Relaxed crystal structures

Ba2OS (R-3m), relaxed in r2SCAN+rVV10:
{"group": "R-3m", "cell": {"a": 4.184, "c": 20.738}, "sites": [["Ba", "6c", 0, 0, 0.2614], ["O", "3a", 0, 0, 0], ["S", "3b", 0, 0, 0.5]]}

Ba2OSe (P4/nmm), relaxed in r2SCAN+rVV10:
{"group": "P4/nmm", "origin": 2, "cell": {"a": 4.902, "c": 9.677}, "sites": [["Ba", "2a", 0.75, 0.25, 0], ["Ba", "2c", 0.25, 0.25, 0.3445], ["O", "2c", 0.25, 0.25, 0.0948], ["Se", "2c", 0.25, 0.25, 0.6996]]}

Ba2OSe (Pmmn), relaxed in r2SCAN+rVV10:
{"group": "Pmmn", "origin": 2, "cell": {"a": 4.554, "b": 5.196, "c": 9.866}, "sites": [["Ba", "2b", 0.25, 0.75, 0.0436], ["Ba", "2a", 0.25, 0.25, 0.3416], ["O", "2a", 0.25, 0.25, 0.0914], ["Se", "2a", 0.25, 0.25, 0.6858]]}

Ba2OS (Pmmn), relaxed in r2SCAN+rVV10:
{"group": "Pmmn", "origin": 2, "cell": {"a": 4.291, "b": 5.224, "c": 9.871}, "sites": [["Ba", "2b", 0.25, 0.75, 0.0677], ["Ba", "2a", 0.25, 0.25, 0.3451], ["O", "2a", 0.25, 0.25, 0.0903], ["S", "2a", 0.25, 0.25, 0.6713]]}

Ba5O3Se2 (Immm), relaxed in r2SCAN+rVV10:
{"group": "Immm", "cell": {"a": 4.227, "b": 5.32, "c": 24.257}, "sites": [["Ba", "2a", 0, 0, 0], ["Ba", "4i", 0, 0, 0.4261], ["Ba", "4j", 0.5, 0, 0.1807], ["O", "2d", 0.5, 0, 0.5], ["O", "4j", 0.5, 0, 0.0757], ["Se", "4j", 0.5, 0, 0.3189]]}

Ba2OI2 (Ibam), relaxed in r2SCAN+rVV10:
{"group": "Ibam", "cell": {"a": 7.445, "b": 14.012, "c": 6.794}, "sites": [["Ba", "8j", 0.174, 0.094, 0], ["I", "8j", 0.1607, 0.3499, 0], ["O", "4a", 0, 0, 0.25]]}

Ba3O2Te (Pmmn), relaxed in r2SCAN+rVV10:
{"group": "Pmmn", "origin": 2, "cell": {"a": 4.366, "b": 5.447, "c": 14.204}, "sites": [["Ba", "2a", 0.25, 0.25, 0.0827], ["Ba", "2a", 0.25, 0.25, 0.8233], ["Ba", "2b", 0.25, 0.75, 0.6286], ["O", "2b", 0.25, 0.75, 0.0669], ["O", "2b", 0.25, 0.75, 0.8077], ["Te", "2b", 0.25, 0.75, 0.3749]]}

Ba2PtO3 (Immm), relaxed in r2SCAN:
{"group": "Immm", "cell": {"a": 3.903, "b": 4.079, "c": 13.294}, "sites": [["Ba", "4i", 0, 0, 0.3548], ["Pt", "2a", 0, 0, 0], ["O", "4i", 0, 0, 0.1554], ["O", "2d", 0.5, 0, 0.5]]}

Ba2PdO3 (Immm), relaxed in r2SCAN+rVV10:
{"group": "Immm", "cell": {"a": 3.82, "b": 4.087, "c": 13.261}, "sites": [["Ba", "4i", 0, 0, 0.3544], ["Pd", "2a", 0, 0, 0], ["O", "4i", 0, 0, 0.1548], ["O", "2d", 0.5, 0, 0.5]]}

Ba2OSe (Pnma), relaxed in r2SCAN+rVV10:
{"group": "Pnma", "cell": {"a": 7.465, "b": 4.453, "c": 13.788}, "sites": [["Ba", "4c", 0.8003, 0.75, 0.4715], ["Ba", "4c", 0.1201, 0.25, 0.2537], ["O", "4c", 0.9226, 0.25, 0.3973], ["Se", "4c", 0.3826, 0.75, 0.362]]}

Ba2OSe (P3121), relaxed in r2SCAN+rVV10:
{"group": "P3_121", "cell": {"a": 7.436, "c": 8.27}, "sites": [["Ba", "6c", 0.4106, 0.3021, 0.2183], ["O", "3a", 0.4269, 0, "1/3"], ["Se", "3b", 0.3495, 0, "5/6"]]}
